Relaxed structures: R-3c GaBO3(10-14) on Fm-3m CaO(100)

2 cells of GaBO3(10-14) on 6 of CaO(100), with [1-210] along [001]; the film is strained by +4.8% and +1.6% in the plane and −2.0% along its normal. The learned potential PET-MAD placed the film on the substrate, for up to three pairs of terminations. DFT then relaxed up to 6 Å on each side of the interface, with the rest of the substrate held and the rest of the film rigid, and the same atoms of each slab alone.

The interface (28 B, 48 Ca, 28 Ga and 132 O atoms), relaxed in r2SCAN+rVV10:
236
Lattice="3.3892 3.3892 0 -10.1675 10.1675 0 0 0 50.4" pbc="T T F"
Ca -1.694 5.081 7.047
Ca 1.695 5.081 7.047
Ca -5.083 8.47 7.047
Ca -1.694 8.47 7.047
Ca -8.472 11.859 7.047
Ca -5.083 11.859 7.047
O -0.001 3.386 7.078
O -3.39 6.775 7.078
O -0.001 6.775 7.078
O -6.779 10.165 7.078
O -3.39 10.165 7.078
O -6.779 13.554 7.078
Ca 0.001 -0.001 9.413
O 1.694 1.694 9.423
Ca -3.388 3.388 9.413
Ca 0.001 3.388 9.413
O -1.695 5.084 9.423
O 1.694 5.084 9.423
Ca -6.778 6.777 9.413
Ca -3.389 6.777 9.413
O -5.085 8.473 9.423
O -1.695 8.473 9.423
Ca -6.778 10.166 9.413
O -5.085 11.862 9.423
O 0 0 11.805
Ca -1.695 1.695 11.805
Ca 1.695 1.695 11.805
O -3.389 3.389 11.805
O 0 3.389 11.805
Ca -5.084 5.084 11.805
Ca -1.695 5.084 11.805
O -6.778 6.778 11.805
O -3.389 6.778 11.805
Ca -8.473 8.473 11.805
Ca -5.084 8.473 11.805
O -6.778 10.167 11.805
Ca 0 0 14.201
O -1.695 1.695 14.201
O 1.695 1.695 14.201
Ca -3.389 3.389 14.201
Ca 0 3.389 14.201
O -5.084 5.084 14.201
O -1.695 5.084 14.201
Ca -6.778 6.778 14.201
Ca -3.389 6.778 14.201
O -8.473 8.473 14.201
O -5.084 8.473 14.201
Ca -6.778 10.167 14.201
O 0 0 16.598
Ca -1.695 1.695 16.598
Ca 1.695 1.695 16.598
O -3.389 3.389 16.598
O 0 3.389 16.598
Ca -5.084 5.084 16.598
Ca -1.695 5.084 16.598
O -6.778 6.778 16.598
O -3.389 6.778 16.598
Ca -8.473 8.473 16.598
Ca -5.084 8.473 16.598
O -6.778 10.167 16.598
Ca 0 0 18.995
O -1.695 1.695 18.995
O 1.695 1.695 18.995
Ca -3.389 3.389 18.995
Ca 0 3.389 18.995
O -5.084 5.084 18.995
O -1.695 5.084 18.995
Ca -6.778 6.778 18.995
Ca -3.389 6.778 18.995
O -8.473 8.473 18.995
O -5.084 8.473 18.995
Ca -6.778 10.167 18.995
Ca -1.737 8.502 21.348
Ca -1.679 1.714 21.388
O -3.386 3.386 21.372
O 0.028 3.395 21.402
O 3.371 3.389 21.432
Ca -1.689 5.083 21.361
O -6.793 6.8 21.37
O -3.386 6.756 21.381
Ca -5.094 8.485 21.387
O -6.782 10.155 21.395
Ca -8.448 11.825 21.374
Ca -5.078 11.841 21.411
O -1.768 8.485 23.618
Ca -3.525 3.539 23.697
O -1.668 5.049 23.698
O -5.072 8.492 23.692
O -8.463 11.779 23.662
O -1.729 1.884 23.775
Ca 0.215 3.288 23.767
Ca -6.765 6.781 23.826
Ca -3.482 6.835 23.771
Ca -6.772 10.126 23.839
O -5.094 11.818 23.824
Ca -6.703 13.46 23.841
B -1.849 2.011 25.281
Ga -1.375 4.842 25.559
O 1.972 4.007 25.676
O 0.195 5.737 25.719
O -0.956 3.058 25.805
O -2.909 5.766 25.958
O -6.225 6.993 26.239
O -7.229 10.613 26.313
B -3.887 5.722 26.89
O -1.459 8.165 26.905
O -9.363 9.616 26.931
B -6.145 8.104 26.98
O -5.109 9.083 26.954
B -8.403 10.641 26.979
Ga 2.296 3.242 27.208
Ga -3.182 8.626 27.223
Ga -5.577 11.013 27.19
O 1.457 1.607 27.778
O -3.855 6.8 27.838
O -7.224 8.309 27.879
O 2.264 4.24 28.817
O -1.315 5.586 28.896
O -6.34 10.847 28.946
O -2.871 9.303 28.987
O 0.121 3.349 29.524
O -3.806 4.37 29.543
Ga 0.704 1.403 29.636
B 1.087 4.353 29.566
Ga -4.373 6.42 29.63
B -1.418 6.755 29.573
O -8.906 9.614 29.644
Ga -1.877 4.001 29.712
O -5 8.46 29.68
Ga -6.908 8.985 29.679
B -4.009 9.422 29.734
B -6.472 11.999 29.694
O 0.999 5.472 30.381
O -2.54 6.992 30.412
O -7.634 12.144 30.437
O -4.132 10.579 30.488
O 0.005 1.116 31.454
O -1.567 4.623 31.458
O -5.079 6.2 31.454
O -6.651 9.707 31.458
B -0.117 2.249 32.242
O 0.871 3.23 32.246
O -3.689 3.763 32.243
B -2.703 4.745 32.243
Ga 0.285 5.191 32.243
B -5.201 7.332 32.242
Ga -2.257 7.731 32.244
O -4.213 8.314 32.246
O -8.773 8.847 32.243
B -7.787 9.829 32.243
Ga -4.799 10.275 32.243
Ga -7.341 12.815 32.244
O -1.252 2.369 33.031
O -2.826 5.877 33.031
O -6.336 7.453 33.031
O -7.909 10.961 33.031
O 3.09 3.355 34.043
O -0.421 4.932 34.04
O -1.994 8.439 34.043
O -5.505 10.016 34.04
O 0.968 2.495 34.829
Ga -0.989 3.074 34.83
B 1.954 3.477 34.828
O -2.945 3.657 34.832
Ga -3.531 5.618 34.829
B -0.544 6.064 34.828
O -4.115 7.579 34.829
Ga -6.073 8.158 34.83
B -3.13 8.561 34.828
O -8.028 8.741 34.832
Ga -8.615 10.702 34.829
B -5.628 11.148 34.828
O 1.831 4.609 35.617
O -1.679 6.185 35.616
O -3.252 9.693 35.617
O -6.763 11.268 35.616
O -0.726 3.782 36.628
O -4.237 5.359 36.625
O -5.81 8.865 36.628
O -9.321 10.442 36.625
B 0.724 1.407 37.413
O 1.712 2.389 37.417
O -2.847 2.921 37.414
B -1.862 3.904 37.413
Ga 1.126 4.35 37.414
B -4.36 6.491 37.413
Ga -1.416 6.89 37.415
O -3.371 7.472 37.417
O -7.931 8.005 37.414
B -6.946 8.987 37.413
Ga -3.958 9.434 37.414
Ga -6.5 11.973 37.415
O -0.411 1.528 38.201
O -1.984 5.036 38.202
O -5.495 6.611 38.201
O -7.068 10.119 38.202
O 0.438 4.063 39.207
O -1.131 7.581 39.206
O -4.646 9.146 39.207
O -6.214 12.665 39.206
Ga -0.123 2.242 40.024
O -2.099 2.791 40.03
Ga -2.701 4.748 40.024
B 0.303 5.205 39.969
O -3.248 6.726 40.026
Ga -5.207 7.326 40.024
B -2.274 7.715 39.968
O -7.183 7.874 40.03
Ga -7.784 9.832 40.024
B -4.781 10.289 39.969
O -8.332 11.809 40.026
B -7.358 12.798 39.968
O 2.679 3.795 40.704
O -0.862 5.335 40.704
O -2.405 8.878 40.704
O -5.946 10.418 40.704
O 0.192 2.954 41.869
O -3.411 4.437 41.868
O -4.892 8.038 41.869
O -8.495 9.521 41.868
Ga 2.051 3.562 42.485
Ga -0.631 5.964 42.486
Ga -3.033 8.646 42.485
Ga -5.715 11.048 42.486
O -1.956 2.15 42.741
B -0.962 3.164 42.692
B -3.623 5.591 42.69
O -2.607 6.584 42.741
O -7.04 7.233 42.741
B -6.046 8.248 42.692
B -8.706 10.675 42.69
O -7.691 11.667 42.741
O 0.282 0.601 43.345
O -1.056 4.342 43.347
O -4.802 5.685 43.345
O -6.14 9.426 43.347

The strained slab of R-3c GaBO3(10-14) alone (28 B, 28 Ga and 84 O atoms), relaxed in r2SCAN+rVV10:
140
Lattice="3.3892 3.3892 0 -10.1675 10.1675 0 0 0 30.72" pbc="T T F"
O -2.846 5.577 6.742
O 0.122 5.616 6.751
O -6.163 6.981 6.892
O -7.219 10.693 6.94
O -1.124 1.433 7.041
B -2.098 2.342 7.441
B -3.895 5.692 7.546
Ga -1.332 6.181 7.537
O -1.541 8.106 7.53
B -6.162 8.109 7.602
O -5.149 9.113 7.557
O -9.325 9.675 7.579
B -8.379 10.726 7.607
Ga -3.285 8.769 7.816
Ga -5.625 11.06 7.85
Ga 2.417 3.323 7.95
O 1.502 1.695 8.418
O -1.95 3.252 8.457
O -3.912 6.77 8.464
O -7.245 8.309 8.489
O -1.382 5.789 9.444
O -2.909 9.29 9.596
O -6.335 10.834 9.597
O 2.382 4.159 9.665
O 0.201 3.365 10.233
Ga -1.827 3.906 10.171
O -3.849 4.499 10.224
Ga 0.734 1.444 10.313
B 1.174 4.339 10.331
Ga -4.388 6.435 10.297
B -1.44 6.909 10.263
O -5.025 8.444 10.308
Ga -6.94 8.984 10.324
O -8.876 9.588 10.297
B -4.036 9.41 10.366
B -6.45 11.982 10.362
O 0.987 5.485 11.073
O -2.558 7.034 11.079
O -4.138 10.561 11.122
O -7.606 12.1 11.109
O 0 1.116 12.095
O -1.572 4.623 12.099
O -5.084 6.2 12.095
O -6.656 9.707 12.099
B -0.122 2.249 12.883
O 0.866 3.23 12.887
O -3.694 3.763 12.884
B -2.708 4.745 12.884
Ga 0.279 5.191 12.884
B -5.206 7.333 12.883
Ga -2.262 7.731 12.885
O -4.218 8.314 12.887
O -8.778 8.847 12.884
B -7.792 9.829 12.884
Ga -4.804 10.275 12.884
Ga -7.346 12.815 12.885
O -1.258 2.369 13.671
O -2.831 5.877 13.672
O -6.341 7.453 13.671
O -7.915 10.961 13.672
O 3.085 3.355 14.684
O -0.426 4.932 14.681
O -1.999 8.439 14.684
O -5.51 10.016 14.681
O 0.963 2.495 15.47
Ga -0.994 3.074 15.47
B 1.949 3.477 15.469
O -2.95 3.657 15.473
Ga -3.536 5.618 15.47
B -0.549 6.065 15.469
O -4.12 7.579 15.47
Ga -6.078 8.158 15.47
B -3.135 8.561 15.469
O -8.034 8.741 15.473
Ga -8.62 10.702 15.47
B -5.633 11.148 15.469
O 1.826 4.609 16.258
O -1.684 6.185 16.257
O -3.257 9.693 16.258
O -6.768 11.269 16.257
O -0.731 3.782 17.269
O -4.242 5.359 17.266
O -5.815 8.866 17.269
O -9.326 10.442 17.266
B 0.719 1.407 18.054
O 1.707 2.389 18.058
O -2.853 2.922 18.055
B -1.867 3.904 18.054
Ga 1.121 4.35 18.055
B -4.365 6.491 18.054
Ga -1.421 6.89 18.056
O -3.376 7.473 18.058
O -7.936 8.005 18.055
B -6.951 8.987 18.054
Ga -3.963 9.434 18.055
Ga -6.505 11.973 18.056
O -0.416 1.528 18.842
O -1.989 5.036 18.843
O -5.5 6.611 18.842
O -7.073 10.119 18.843
O 0.433 4.063 19.848
O -1.136 7.581 19.847
O -4.651 9.146 19.848
O -6.22 12.665 19.847
B 0.297 5.205 20.61
B -2.279 7.715 20.609
B -4.786 10.289 20.61
B -7.363 12.799 20.609
Ga -0.128 2.242 20.665
O -2.104 2.791 20.671
Ga -2.706 4.748 20.665
O -3.253 6.726 20.668
Ga -5.212 7.326 20.665
O -7.188 7.874 20.671
Ga -7.79 9.832 20.665
O -8.337 11.81 20.668
O 2.674 3.795 21.345
O -0.867 5.335 21.345
O -2.41 8.879 21.345
O -5.951 10.418 21.345
O 0.187 2.954 22.51
O -3.417 4.437 22.509
O -4.897 8.038 22.51
O -8.5 9.521 22.509
Ga 2.046 3.562 23.126
Ga -0.636 5.964 23.127
Ga -3.038 8.646 23.126
Ga -5.72 11.048 23.127
B -0.967 3.164 23.333
B -3.628 5.591 23.331
B -6.051 8.248 23.333
B -8.711 10.675 23.331
O -1.961 2.15 23.382
O -2.612 6.584 23.382
O -7.045 7.234 23.382
O -7.696 11.668 23.382
O 0.277 0.601 23.986
O -1.061 4.342 23.988
O -4.807 5.685 23.986
O -6.145 9.426 23.988
